Relaxed structures from a DFT study of a free-standing (011) film of 4 cation layers cut from polar orthorhombic (Pca21) HfO2; polar axis c, with 1 × (F⁻ added on the positive face and O replaced by F on the negative face) per 37 Å² cell

They can include metastable forms, forms that only their symmetry keeps from distorting, and reference structures, such as a clean host or a free molecule. Many lattices were held, and may come from another functional. Learned potentials proposed many of the starting structures, and made any amorphous part.

A film (2 F, 8 Hf and 15 O atoms), relaxed in r2SCAN+rVV10:
25
Lattice="5.2247 0 0 0 7.1084 0 0 0 21.9" pbc="T T F"
F 5.219 6.716 7.006
Hf 0.153 0.148 8.821
O 4.06 1.723 8.758
O 1.366 1.801 8.818
O 3.548 4.352 9.242
O 0.881 5.24 9.212
Hf 0.055 3.351 9.374
O 3.949 6.881 10.343
Hf 2.778 1.671 10.359
Hf 2.453 5.286 10.539
O 1.327 0.132 10.712
O 1.648 3.347 11.012
O 4.46 2.683 11.107
O 3.829 5.108 12.215
Hf 5.039 6.973 12.193
O 3.252 0.934 12.486
O 1.23 5.404 12.517
Hf 0.084 3.545 12.784
O 0.66 1.503 13.108
Hf 2.694 5.192 13.98
Hf 2.406 1.652 14.092
O 3.84 3.289 14.134
F 4.637 6.213 14.189
O 1.443 3.599 14.357
O 2.279 6.947 14.894
